Relaxed structures: F-43m CdTe(100) on I4/mmm Ba2SnO4(001)

4 cells of CdTe(100) on 5 of Ba2SnO4(001), with [01-1] along [2-10]; the film is strained by +0.4% and +0.4% in the plane and −0.4% along its normal. The learned potential PET-MAD placed the film on the substrate, for up to three pairs of terminations. DFT then relaxed up to 6 Å on each side of the interface, with the rest of the substrate held and the rest of the film rigid, and the same atoms of each slab alone.

The interface (30 Ba, 28 Cd, 60 O, 15 Sn and 28 Te atoms), relaxed in r2SCAN+rVV10:
161
Lattice="4.1438 8.2876 0 -8.2876 4.1438 0 0 0 53.76" pbc="T T F"
O -0.004 0.004 6.827
O -4.148 4.147 6.827
O -0.004 4.147 6.827
O -4.148 8.291 6.827
O -0.004 8.291 6.827
Ba -2.071 2.072 6.924
Ba -6.215 6.216 6.924
Ba -2.071 6.216 6.924
Ba 2.072 6.216 6.924
Ba -2.071 10.36 6.924
Sn -0.004 0.001 8.866
O -4.146 2.074 8.869
O -0.002 2.074 8.869
O -6.219 4.144 8.868
Sn -4.148 4.145 8.866
O -2.075 4.144 8.868
Sn -0.004 4.145 8.866
O 2.069 4.144 8.868
O -4.146 6.217 8.869
O -0.002 6.217 8.869
Sn -4.148 8.289 8.866
O -2.075 8.288 8.868
Sn -0.004 8.289 8.866
O 2.069 8.288 8.868
O -4.146 10.361 8.869
Ba -2.076 2.071 10.811
Ba -6.22 6.215 10.811
Ba -2.076 6.215 10.811
Ba 2.068 6.215 10.811
Ba -2.076 10.359 10.811
O -0.001 0.005 10.935
O -4.145 4.149 10.935
O -0.001 4.149 10.935
O -4.145 8.292 10.935
O -0.001 8.292 10.935
O -2.072 2.072 13.431
O -6.216 6.216 13.431
O -2.072 6.216 13.431
O 2.072 6.216 13.431
O -2.072 10.359 13.431
Ba 0 0 13.556
Ba -4.144 4.144 13.556
Ba 0 4.144 13.556
Ba -4.144 8.288 13.556
Ba 0 8.288 13.556
O -4.144 2.072 15.502
Sn -2.072 2.072 15.502
O 0 2.072 15.502
O -6.216 4.144 15.502
O -2.072 4.144 15.502
O 2.072 4.144 15.502
Sn -6.216 6.216 15.502
O -4.144 6.216 15.502
Sn -2.072 6.216 15.502
O 0 6.216 15.502
Sn 2.072 6.216 15.502
O -2.072 8.288 15.502
O 2.072 8.288 15.502
O -4.144 10.359 15.502
Sn -2.072 10.359 15.502
Ba 0 0 17.448
Ba -4.144 4.144 17.448
Ba 0 4.144 17.448
Ba -4.144 8.288 17.448
Ba 0 8.288 17.448
O -2.072 2.072 17.573
O -6.216 6.216 17.573
O -2.072 6.216 17.573
O 2.072 6.216 17.573
O -2.072 10.359 17.573
O -8.231 4.215 20.039
O -4.194 8.21 20.04
O -4.089 4.142 20.103
O -0.048 4.145 20.103
O 0.003 8.283 20.057
Ba -2.064 2.098 20.206
Ba -6.213 6.214 20.205
Ba -2.074 6.186 20.206
Ba 2.04 6.203 20.192
Ba -2.036 10.366 20.191
O -2.068 8.282 22.047
O 2.074 8.287 22.048
O -4.141 10.357 22
Sn -8.271 4.146 22.082
Sn -4.154 8.28 22.084
Sn 0.003 8.285 22.119
O -4.14 2.092 22.173
O 0.017 2.093 22.186
O -6.189 4.132 22.165
Sn -4.135 4.136 22.188
Sn -0.002 4.146 22.189
O 2.052 4.15 22.166
O -4.154 6.189 22.191
O 0.003 6.19 22.18
O -2.069 4.141 22.29
Ba -2.052 1.94 24.111
Ba -6.216 6.208 24.144
Ba -2.087 6.342 24.113
Ba 2.188 6.299 24.094
O 4.077 8.21 24.078
O 0.002 8.289 24.127
O -4.069 8.365 24.08
Ba -2.175 10.268 24.092
O 0.055 4.094 24.325
O -4.191 4.182 24.325
Cd -4.495 3.766 26.461
Cd 0.361 4.506 26.46
Te -7.153 4.201 27.233
Te -5.27 8.204 27.233
Te -2.718 1.962 27.532
Te -1.417 6.304 27.535
Cd -4.138 10.346 28.847
Cd -6.209 6.201 29.005
Cd 0.006 8.277 29.056
Cd -2.064 4.13 29.245
Te 2.124 7.215 30.601
Te -2.114 9.334 30.602
Te 0.065 3.072 30.704
Te -4.194 5.187 30.703
Cd -1.03 1.022 32.271
Cd -5.174 3.094 32.271
Cd 1.042 5.166 32.271
Cd -3.102 7.238 32.271
Te -3.102 2.058 33.895
Te -7.246 4.13 33.895
Te -1.03 6.202 33.895
Te -5.174 8.274 33.895
Cd -2.066 4.13 35.52
Cd -6.21 6.202 35.52
Cd 0.006 8.274 35.52
Cd -4.138 10.346 35.52
Te 0.006 3.094 37.145
Te -4.138 5.166 37.145
Te 2.078 7.238 37.145
Te -2.066 9.31 37.145
Cd -1.03 1.022 38.77
Cd -5.174 3.094 38.77
Cd 1.042 5.166 38.77
Cd -3.102 7.238 38.77
Te -3.102 2.058 40.395
Te -7.246 4.13 40.395
Te -1.03 6.202 40.395
Te -5.174 8.274 40.395
Cd -2.066 4.13 42.02
Cd -6.21 6.202 42.02
Cd 0.006 8.274 42.02
Cd -4.138 10.346 42.02
Te -0.008 3.1 43.636
Te -4.127 5.159 43.636
Te 2.089 7.231 43.636
Te -2.08 9.316 43.636
Cd -1.036 1.023 45.276
Cd -5.176 3.093 45.277
Cd 1.04 5.165 45.277
Cd -3.108 7.239 45.276
Te -7.106 4.42 46.942
Te -0.89 6.492 46.942
Te -3.243 1.785 46.95
Cd -2.064 4.138 46.962
Te -5.315 8.001 46.95
Cd -4.136 10.354 46.962

The strained slab of F-43m CdTe(100) alone (28 Cd and 28 Te atoms), relaxed in r2SCAN+rVV10:
56
Lattice="4.1438 8.2876 0 -8.2876 4.1438 0 0 0 33.6" pbc="T T F"
Te -2.81 1.91 6.998
Cd -5.176 3.089 6.962
Te -7.539 4.275 7
Cd 1.04 5.161 6.962
Te -1.323 6.347 6.999
Te -4.882 8.126 6.998
Cd -2.066 4.127 8.666
Cd -6.208 6.2 8.667
Cd 0.008 8.272 8.667
Cd -4.138 10.343 8.666
Te 0.015 3.107 10.311
Te -4.144 5.148 10.311
Te 2.072 7.22 10.311
Te -2.057 9.322 10.311
Cd -1.027 1.018 11.928
Cd -5.171 3.09 11.928
Cd 1.045 5.162 11.928
Cd -3.099 7.234 11.928
Te -3.099 2.054 13.552
Te -7.243 4.126 13.552
Te -1.027 6.198 13.552
Te -5.171 8.27 13.552
Cd -2.063 4.126 15.177
Cd -6.207 6.198 15.177
Cd 0.009 8.27 15.177
Cd -4.135 10.342 15.177
Te 0.009 3.09 16.802
Te -4.135 5.162 16.802
Te 2.081 7.234 16.802
Te -2.063 9.306 16.802
Cd -1.027 1.018 18.427
Cd -5.171 3.09 18.427
Cd 1.045 5.162 18.427
Cd -3.099 7.234 18.427
Te -3.099 2.054 20.052
Te -7.243 4.126 20.052
Te -1.027 6.198 20.052
Te -5.171 8.27 20.052
Cd -2.063 4.126 21.677
Cd -6.207 6.198 21.677
Cd 0.009 8.27 21.677
Cd -4.135 10.342 21.677
Te -0.005 3.096 23.293
Te -4.123 5.155 23.293
Te 2.092 7.227 23.293
Te -2.077 9.312 23.293
Cd -1.033 1.019 24.933
Cd -5.172 3.089 24.934
Cd 1.044 5.161 24.934
Cd -3.105 7.235 24.933
Te -3.239 1.781 26.607
Cd -2.06 4.134 26.619
Te -7.103 4.416 26.599
Te -0.887 6.488 26.599
Te -5.311 7.997 26.607
Cd -4.132 10.35 26.619

The interface (30 Ba, 28 Cd, 60 O, 15 Sn and 28 Te atoms), relaxed in r2SCAN+rVV10:
161
Lattice="4.1438 8.2876 0 -8.2876 4.1438 0 0 0 57.6" pbc="T T F"
O -0.004 0.004 7.115
O -4.148 4.147 7.115
O -0.004 4.147 7.115
O -4.148 8.291 7.115
O -0.004 8.291 7.115
Ba -2.071 2.072 7.213
Ba -6.215 6.216 7.213
Ba -2.071 6.216 7.213
Ba 2.072 6.216 7.213
Ba -2.071 10.36 7.213
Sn -0.004 0.001 9.154
O -4.146 2.074 9.157
O -0.002 2.074 9.157
O -6.219 4.144 9.157
Sn -4.148 4.145 9.154
O -2.075 4.144 9.157
Sn -0.004 4.145 9.154
O 2.069 4.144 9.157
O -4.146 6.217 9.157
O -0.002 6.217 9.157
Sn -4.148 8.289 9.154
O -2.075 8.288 9.157
Sn -0.004 8.289 9.154
O 2.069 8.288 9.157
O -4.146 10.361 9.157
Ba -2.076 2.071 11.099
Ba -6.22 6.215 11.099
Ba -2.076 6.215 11.099
Ba 2.068 6.215 11.099
Ba -2.076 10.359 11.099
O -0.001 0.005 11.223
O -4.145 4.149 11.223
O -0.001 4.149 11.223
O -4.145 8.292 11.223
O -0.001 8.292 11.223
O -2.072 2.072 13.72
O -6.216 6.216 13.72
O -2.072 6.216 13.72
O 2.072 6.216 13.72
O -2.072 10.359 13.72
Ba 0 0 13.844
Ba -4.144 4.144 13.844
Ba 0 4.144 13.844
Ba -4.144 8.288 13.844
Ba 0 8.288 13.844
O -4.144 2.072 15.791
Sn -2.072 2.072 15.791
O 0 2.072 15.791
O -6.216 4.144 15.791
O -2.072 4.144 15.791
O 2.072 4.144 15.791
Sn -6.216 6.216 15.791
O -4.144 6.216 15.791
Sn -2.072 6.216 15.791
O 0 6.216 15.791
Sn 2.072 6.216 15.791
O -2.072 8.288 15.791
O 2.072 8.288 15.791
O -4.144 10.359 15.791
Sn -2.072 10.359 15.791
Ba 0 0 17.737
Ba -4.144 4.144 17.737
Ba 0 4.144 17.737
Ba -4.144 8.288 17.737
Ba 0 8.288 17.737
O -2.072 2.072 17.861
O -6.216 6.216 17.861
O -2.072 6.216 17.861
O 2.072 6.216 17.861
O -2.072 10.359 17.861
O -4.154 4.161 20.353
O 0.03 4.152 20.362
O -4.162 8.317 20.362
O -0.034 8.305 20.362
O -4.15 12.387 20.367
Ba -2.079 2.072 20.488
Ba -6.222 6.221 20.487
Ba -2.075 6.224 20.488
Ba 2.067 6.218 20.488
Ba -2.083 10.365 20.488
O -4.155 2.082 22.437
O 0.01 2.074 22.388
O -6.224 4.139 22.418
O -2.083 4.149 22.404
Sn -0.002 4.147 22.427
Sn -4.151 4.157 22.414
O -4.154 6.242 22.436
O -0.021 6.222 22.406
Sn -4.152 8.295 22.427
Sn -0.021 8.299 22.428
O 2.061 8.291 22.404
Sn 4.137 8.281 22.434
O -6.202 8.298 22.498
O -2.099 8.3 22.458
O -4.154 10.345 22.52
Ba -2.028 2.064 24.378
O -4.186 4.19 24.441
Ba -6.272 6.177 24.408
Ba -2.064 6.166 24.419
Ba 1.963 6.303 24.387
Ba -2.019 10.394 24.422
O -0.002 0.066 24.463
O -0.042 4.149 24.451
O -4.053 8.2 24.546
O 0.002 8.262 24.458
Te -4.512 8.621 26.757
Te -3.718 3.371 27.211
Cd -4.508 10.34 29.039
Cd -5.825 7.768 29.097
Cd 0.297 9.815 29.214
Cd -2.421 4.5 29.307
Te 2.101 8.083 30.492
Te 0.01 3.949 30.56
Te -2.122 10.189 30.636
Te -4.225 6.074 30.749
Cd -1.06 1.863 32.222
Cd 0.987 6.081 32.217
Cd -5.256 3.946 32.274
Cd -3.109 8.146 32.282
Te -3.144 2.937 33.869
Te -7.288 5.009 33.869
Te -1.073 7.081 33.869
Te -5.216 9.153 33.869
Cd -2.108 5.009 35.494
Cd -6.252 7.081 35.494
Cd -0.037 9.153 35.494
Cd -4.18 11.225 35.494
Te -0.037 3.973 37.119
Te -4.18 6.045 37.119
Te 2.035 8.117 37.119
Te -2.109 10.189 37.119
Cd -1.073 1.901 38.744
Cd -5.216 3.973 38.744
Cd 0.999 6.045 38.744
Cd -3.144 8.117 38.744
Te -3.144 2.937 40.369
Te -7.288 5.009 40.369
Te -1.073 7.081 40.369
Te -5.216 9.153 40.369
Cd -2.108 5.009 41.993
Cd -6.252 7.081 41.993
Cd -0.037 9.153 41.993
Cd -4.18 11.225 41.993
Te -0.037 3.973 43.618
Te -4.18 6.045 43.618
Te 2.035 8.117 43.618
Te -2.109 10.189 43.618
Cd -1.081 1.879 45.234
Cd -5.208 3.994 45.23
Cd 1.008 6.066 45.23
Cd -3.153 8.095 45.234
Te -3.141 2.949 46.87
Te -7.283 5.017 46.875
Te -1.067 7.089 46.875
Te -5.213 9.165 46.87
Cd 1.503 3.224 48.379
Cd -1.569 4.755 48.385
Cd -0.569 9.44 48.379
Cd -3.64 10.97 48.385
Te -0.063 3.923 50.445
Te -2.135 10.138 50.445

The strained slab of F-43m CdTe(100) alone (28 Cd and 28 Te atoms), relaxed in r2SCAN+rVV10:
56
Lattice="4.1438 8.2876 0 -8.2876 4.1438 0 0 0 38.4" pbc="T T F"
Te -3.187 2.939 7.492
Te -5.259 9.155 7.492
Cd -2.414 4.466 9.546
Cd -6.021 7.624 9.547
Cd 0.192 9.697 9.547
Cd -4.489 10.683 9.546
Te -0.074 3.973 11.075
Te -4.218 6.044 11.07
Te 1.996 8.118 11.07
Te -2.149 10.189 11.075
Cd -1.091 1.889 12.707
Cd -5.27 3.983 12.707
Cd 0.946 6.056 12.707
Cd -3.164 8.104 12.707
Te -3.182 2.934 14.325
Te -7.326 5.006 14.325
Te -1.11 7.078 14.325
Te -5.254 9.15 14.325
Cd -2.146 5.006 15.95
Cd -6.29 7.078 15.95
Cd -0.074 9.15 15.95
Cd -4.218 11.222 15.95
Te -0.074 3.97 17.575
Te -4.218 6.042 17.575
Te 1.998 8.114 17.575
Te -2.146 10.186 17.575
Cd -1.11 1.898 19.2
Cd -5.254 3.97 19.2
Cd 0.962 6.042 19.2
Cd -3.182 8.114 19.2
Te -3.182 2.934 20.825
Te -7.326 5.006 20.825
Te -1.11 7.078 20.825
Te -5.254 9.15 20.825
Cd -2.146 5.006 22.45
Cd -6.29 7.078 22.45
Cd -0.074 9.15 22.45
Cd -4.218 11.222 22.45
Te -0.074 3.97 24.074
Te -4.218 6.042 24.074
Te 1.998 8.114 24.074
Te -2.146 10.186 24.074
Cd -1.118 1.876 25.69
Cd -5.245 3.991 25.686
Cd 0.97 6.063 25.686
Cd -3.19 8.092 25.69
Te -3.179 2.946 27.326
Te -7.32 5.014 27.331
Te -1.104 7.086 27.331
Te -5.251 9.162 27.326
Cd 1.466 3.221 28.835
Cd -1.606 4.752 28.841
Cd -0.606 9.437 28.835
Cd -3.678 10.967 28.841
Te -0.1 3.92 30.901
Te -2.172 10.136 30.901
